Relaxed structures from a DFT study of interstitial H near the interface of amorphous ZrO2 on amorphous SiO2

They can include metastable forms and reference structures, such as a clean host or a free molecule. Learned potentials proposed many of the starting structures, and made any amorphous part.

A periodic cell (HO300Si70Zr80, charge -1), relaxed in HSE06:
451
Lattice="11 11 0 -11 11 0 0 0 24.5741" pbc="T T T"
Zr -2.963 7.378 0.089
O -3.933 14.686 0.124
O 7.008 14.677 0.103
Zr -7.668 10.793 0.24
Si -2.941 13.393 0.227
Si 7.974 13.357 0.204
Zr -2.942 18.361 0.198
Zr 3.261 10.762 0.274
O 0.762 8.667 0.481
O 0.736 19.804 0.532
O 1.225 3.29 0.565
O 1.227 14.278 0.596
Zr -6.668 7.601 0.93
Zr 4.346 7.629 0.919
O 7.018 12.228 0.927
O -3.898 12.262 0.94
O -1.709 2.804 1.074
Zr -0.395 4.644 1.135
O -1.641 13.818 1.123
O -4.753 8.039 1.216
Zr -0.366 15.669 1.215
O 6.253 8.018 1.304
Zr -0.216 10.286 1.278
O -9.331 11.305 1.294
O 1.557 11.278 1.316
O -2.278 5.815 1.395
O -1.967 8.719 1.392
Zr -0.169 21.458 1.406
Zr -3.699 10.11 1.496
Zr 7.268 10.084 1.548
O -2.248 16.806 1.498
O -1.996 19.719 1.487
O -7.524 9.302 1.919
O 3.371 9.266 1.936
O -6.978 11.915 1.886
O 3.947 11.867 1.913
O -1.895 11.151 2.042
O 9.015 11.155 2.051
Zr -8.734 13.141 2.1
Zr 2.236 13.146 2.143
O 0.607 5.895 2.31
O 0.648 16.933 2.363
O 3.451 6.718 2.491
O 4.174 14.336 2.526
O -6.817 14.403 2.521
O 3.446 17.702 2.51
Zr -5.296 12.996 2.687
Zr 5.652 12.935 2.753
O 0.173 1.429 2.928
O -5.079 10.849 2.934
O 0.212 9.086 2.974
O 5.829 10.801 2.976
O -3.555 14.015 3.029
O 7.373 13.978 2.967
O 0.24 20.161 3.017
Zr -3.165 4.953 3.051
O 0.27 12.67 3.06
Zr -1.727 1.907 3.165
O -1.216 4.145 3.209
Zr -1.681 12.914 3.19
Zr -3.07 16.004 3.241
Zr 1.674 7.642 3.28
O -3.417 9.156 3.316
O -1.13 15.162 3.292
Zr 1.708 18.699 3.306
O 1.531 3.49 3.435
O 7.578 9.21 3.422
Zr -1.639 8.258 3.456
Zr -7.209 10.497 3.539
O 1.75 14.644 3.477
Zr -1.622 19.349 3.522
O -5.086 5.454 3.57
Zr 3.7 10.468 3.559
O -4.999 16.509 3.649
Zr 4.026 5.104 3.696
Zr 3.895 16.007 3.717
O -8.416 12.051 3.949
O 2.581 12.058 4.01
O -2.711 6.603 4.193
O -2.614 17.694 4.315
Zr 0.346 5.007 4.358
Zr 0.408 16.081 4.409
O -0.081 7.114 4.503
O -8.179 8.806 4.508
O -2.692 11.595 4.465
O 8.227 11.634 4.474
O -0.007 18.188 4.533
O 2.192 5.989 4.603
O 2.708 8.8 4.558
O -5.608 12.728 4.609
O 5.376 12.705 4.703
O 2.241 17.051 4.694
Zr -4.216 10.135 4.898
Zr 6.697 10.171 4.955
Zr 1.174 2.032 5.054
Zr 1.156 13.072 5.086
O -0.98 2.39 5.242
O -6.202 10.172 5.208
O 3.875 3.908 5.336
O 4.692 10.196 5.26
O -0.993 13.375 5.299
O -3.437 4.383 5.403
O -1.758 8.973 5.378
O 3.881 14.905 5.425
O -1.615 20.13 5.448
Zr -4.399 6.249 5.55
O -4.739 8.21 5.528
O 6.182 8.219 5.517
O -3.353 15.467 5.486
O 4.499 6.323 5.58
O 0.3 11.217 5.645
O -10.656 11.212 5.696
O 4.579 17.289 5.707
Zr -4.431 17.265 5.754
O 1.257 3.925 5.862
O 1.274 14.955 5.901
O -0.863 5.301 6.045
O -0.82 16.352 6.087
Zr -6.759 8.378 6.239
Zr 4.171 8.388 6.216
Zr 9.282 11.404 6.188
Zr -1.757 11.43 6.26
Zr -6.474 13.233 6.346
Zr -1.134 7.302 6.376
Zr 4.451 13.208 6.434
Zr -1.049 18.358 6.373
Zr -2.043 3.686 6.585
Zr 2.767 5.185 6.615
O -8.504 12.698 6.655
O 2.426 12.669 6.729
Zr -1.941 14.67 6.66
O 7.406 10.647 6.814
O -3.634 10.721 6.761
Zr 2.778 16.195 6.751
O -2.981 6.634 7.122
O -8.04 9.767 7.12
Zr 0.99 10.1 7.099
O -2.905 17.926 7.071
O 0.552 8.046 7.197
Zr -9.966 10.109 7.184
O 8.424 12.863 7.275
O 0.555 19.122 7.325
O 2.908 9.729 7.359
O 3.188 7.023 7.513
O -6.047 11.604 7.522
O -2.486 12.855 7.469
O 4.946 11.576 7.624
O -5.03 13.932 7.595
O 3.174 18.053 7.6
O 5.96 13.891 7.665
O -0.98 10.22 7.753
O 10.104 10.553 7.922
O 3.475 3.734 7.972
O -5.88 8.796 8.029
O 5.132 8.759 7.97
O -5.124 16.841 8.021
O 1.257 5.49 8.053
O 0.019 14.051 8.121
O 3.439 14.707 8.067
O 0.176 2.907 8.236
O 1.236 16.527 8.168
Zr -4.226 11.98 8.408
Zr 6.827 11.978 8.364
O -2.097 4.267 8.521
O -5.292 5.773 8.547
O -2.184 15.441 8.457
Zr 1.992 2.252 8.627
O 1.106 11.311 8.703
Zr 1.769 13.23 8.706
O -9.387 11.225 8.774
Zr 1.714 7.362 8.897
Zr -7.148 10.491 8.907
Zr 4.01 10.405 9.042
Zr -3.182 17.177 8.957
Zr -3.201 6.04 9.13
Zr 1.721 18.337 9.1
Zr -5.781 15.049 9.204
Zr -0.109 4.578 9.329
O -1.16 6.482 9.329
Zr 5.203 14.911 9.335
O -1.229 17.609 9.349
Zr 4.947 7.434 9.426
Zr -0.256 15.643 9.371
Zr -6.151 7.488 9.517
O -2.775 10.973 9.591
O 3.412 12.355 9.64
O 3.229 8.534 9.725
O -7.874 8.729 9.666
O 6.057 10.464 9.71
O -7.346 12.519 9.654
O -4.009 7.72 9.85
O 0.497 8.788 9.79
Zr -0.752 10.518 9.782
O -5.242 10.73 9.815
O 8.48 12.026 9.804
O 6.963 7.734 9.871
Zr 10.235 10.684 9.914
O 0.41 19.877 9.887
O 3.804 5.832 9.952
O 6.069 13.188 10.149
O -4.706 13.414 10.085
O 3.354 17.186 10.199
O -3.979 4.541 10.315
O -4.237 15.957 10.264
O 1.562 3.557 10.445
O 1.213 14.514 10.447
O 1.135 6.155 10.54
O 0.848 17.155 10.7
Zr -3.77 9.584 10.796
Zr 8.083 13.83 10.752
O 9.055 9.311 10.883
O -0.177 12.023 10.902
O 0.116 0.976 11.018
O -1.037 3.62 10.995
O -1.72 9.129 10.987
O 3.971 14.733 11.03
O -1.462 14.892 10.998
Zr -0.535 7.483 11.105
Zr 7.035 9.429 11.144
O -6.77 14.696 11.105
Zr -0.664 18.623 11.125
O 5.122 8.373 11.45
O -5.868 8.508 11.356
O 3.883 10.632 11.416
Zr -3.437 14.451 11.43
Zr 2.768 5.064 11.487
Zr -6.535 12.681 11.488
Zr 4.124 12.73 11.582
Zr 2.44 16.03 11.622
O -7.169 10.758 11.668
O -2.073 6.422 11.936
Zr 0.457 2.619 12.044
Zr -0.213 13.575 12.05
O -2.076 17.673 12.239
Si 4.161 9.345 12.349
O 7.272 10.938 12.348
Si -6.749 9.394 12.394
O -3.517 10.688 12.384
O 2.349 12.932 12.497
O -4.814 12.947 12.641
O -8.349 13.035 12.568
O -2.311 13.052 12.568
O 7.909 13.428 12.634
O 0.421 18.906 12.725
O 0.5 7.383 12.763
H -4.003 15.434 12.851
O -3.756 8.051 13.028
O 3.491 5.896 13.146
O 2.884 8.717 13.114
Si -3.505 12.084 13.132
O 5.432 12.675 13.051
O 0.814 15.296 13.095
O 7.239 8.309 13.225
O -7.945 8.647 13.218
Si 6.978 12.24 13.242
O 3.357 16.805 13.229
O 0.843 4.25 13.326
Si -2.659 6.892 13.349
O -5.711 9.747 13.62
O 5.144 9.789 13.596
Si -2.603 18.215 13.64
O 0.483 1.659 13.803
Si 1.73 12.43 13.925
O 0.178 12.806 13.859
Si -8.946 12.412 13.979
O 1.865 10.849 14.063
O -3.341 5.713 14.222
Si -4.768 8.576 14.203
O -8.652 10.871 14.199
Si 0.053 7.402 14.299
O -1.551 7.627 14.289
Si 6.098 8.733 14.349
Si 0.112 18.702 14.279
O -1.48 15.272 14.427
Si 4.285 6.077 14.534
O -5.659 7.258 14.493
Si 2.205 9.351 14.46
Si 4.27 17.025 14.539
O -1.471 19.017 14.486
O 5.286 7.37 14.591
Si -8.529 9.332 14.575
Si 0.131 15.63 14.551
O -3.268 17.146 14.644
O -3.463 11.852 14.72
O -1.441 4.066 14.761
Si 0.153 4.478 14.788
O 7.39 11.939 14.78
O 4.975 15.584 14.816
O -5.957 15.665 14.8
O 0.376 17.203 14.798
O 0.875 8.611 14.976
O 0.351 6.05 15.109
O 2.62 13.134 15.06
O 1.066 19.721 15.074
O -8.186 13.199 15.152
Si -2.746 4.777 15.404
O -3.845 9.251 15.363
Si -2.627 15.877 15.413
O 6.96 9.442 15.528
O 3.249 9.336 15.691
O 3.402 6.313 15.896
O -7.545 9.222 15.858
Si -3.38 10.734 15.872
O 0.591 14.905 15.919
Si 7.645 10.887 15.958
O 7.093 14.798 16.006
O -3.81 14.917 15.979
O 3.5 17.35 15.953
O 0.678 3.737 16.124
Si 5.474 14.874 16.185
Si -5.424 14.982 16.167
O 9.208 10.903 16.431
O -1.906 10.838 16.547
Si 3.221 12.996 16.545
O 4.782 13.424 16.452
O -6.018 13.508 16.477
O -2.241 5.713 16.628
Si -7.543 12.997 16.611
O -1.794 16.374 16.703
O -4.41 11.127 17.046
O 0.131 12.496 16.988
O -7.707 11.488 17.113
O 2.906 11.521 17.099
O 0.363 1.302 17.153
Si 3.29 9.97 17.17
Si 0.739 13.999 17.239
Si -7.62 9.909 17.312
O 6.901 11.332 17.316
Si 0.935 2.821 17.414
Si 4.087 6.225 17.365
O 4.942 15.767 17.445
O -6.007 15.876 17.404
Si 4.263 17.247 17.384
O 2.335 13.945 17.519
O 2.538 2.836 17.649
O -5.452 7.222 17.568
O 5.135 7.418 17.681
O 4.768 9.966 17.721
Si 10.001 11.585 17.682
Si -1.095 11.68 17.666
Si -2.103 5.764 18.223
O 2.396 9.08 18.169
O -8.728 9.181 18.24
O -6.294 9.663 18.162
Si -2.187 16.715 18.219
O -3.552 17.517 18.209
Si -4.859 10.322 18.352
Si 6.135 10.397 18.363
O 2.969 6.452 18.512
O -1.975 12.815 18.457
O 9.17 12.757 18.458
O 3.219 17.665 18.545
O -0.002 14.532 18.589
O -0.755 6.536 18.663
Si 6.35 7.521 18.74
O -3.923 9.047 18.702
O 6.932 9.028 18.707
O 0.229 3.336 18.783
O -2.203 4.286 18.835
O 10.288 10.488 18.843
O -0.623 10.645 18.818
O -1.029 17.616 18.841
O -3.297 6.546 18.911
Si -4.521 7.542 18.851
O -2.439 15.355 19.048
Si 2.585 7.871 19.229
Si -1.292 3.054 19.272
Si -1.43 14.123 19.259
Si 2.541 18.953 19.278
O -4.912 11.345 19.576
O 5.9 11.207 19.724
O 1.146 18.494 19.86
O 1.202 7.658 19.965
Si -0.331 7.238 20.051
Si -0.386 18.227 20.168
O 5.927 7.099 20.251
O -5.267 7.298 20.258
Si -1.099 10.213 20.304
O 3.668 8.325 20.362
O -1.142 8.605 20.384
Si 9.841 10.204 20.376
O -7.557 8.439 20.552
O -1.103 19.612 20.6
O 8.342 10.72 20.669
O -2.56 10.779 20.674
O -1.407 2.872 20.887
Si -3.978 11.507 20.862
Si 6.939 11.471 20.914
O -1.371 13.874 20.873
O 7.136 13.057 21.018
O -3.824 13.083 21.096
O -0.532 6.174 21.264
Si 4.746 7.526 21.276
Si -6.409 7.608 21.342
O -0.064 10.886 21.355
O 10.829 10.978 21.405
O -0.524 17.155 21.376
Si -2.716 2.834 21.841
O 3.975 6.248 21.893
Si -2.651 13.863 21.875
O 3.891 17.261 21.902
O -4.747 10.876 22.121
O -3.265 4.301 22.216
O 6.26 10.947 22.272
O -3.201 15.33 22.254
O 5.411 8.461 22.442
O -5.681 8.462 22.537
O 1.008 1.911 22.795
Si -0.325 6.579 22.821
O 1.044 7.504 22.761
Si 0.424 11.327 22.819
O 0.977 12.865 22.829
O 1.032 18.557 22.833
Si -10.589 11.388 22.85
O -5.789 15.217 22.943
O 5.156 15.221 22.913
Si -0.313 17.605 22.918
O 2.608 4.133 22.988
O 2.569 15.098 22.996
Si 3.892 5.15 23.095
O -9.3 10.323 23.134
Si 3.833 16.145 23.087
Si -4.897 9.72 23.206
Si 6.101 9.696 23.249
O 1.713 10.278 23.15
O -1.571 7.451 23.307
O 8.489 13.044 23.255
O -2.404 13.085 23.287
Si -4.354 4.61 23.383
Si -4.303 15.627 23.414
O -1.568 18.458 23.407
Si 1.987 2.826 23.724
Si 1.593 8.665 23.702
Si 1.96 13.794 23.748
O -4.25 6.142 23.794
O -4.227 17.155 23.838
Si 1.563 19.745 23.756
O -0.201 5.353 23.877
O 7.476 9.334 24.024
O -3.506 9.353 23.951
O -0.591 11.002 24
O -0.164 16.382 23.968
O 3.166 8.619 24.064
O -7.853 8.668 24.108
O 10.455 11.128 24.096
O -7.881 12.824 24.308
O 3.088 12.777 24.319
O 3.925 5.957 24.486
O 5.205 10.176 24.529
O -5.718 10.313 24.483
O 3.879 16.943 24.483
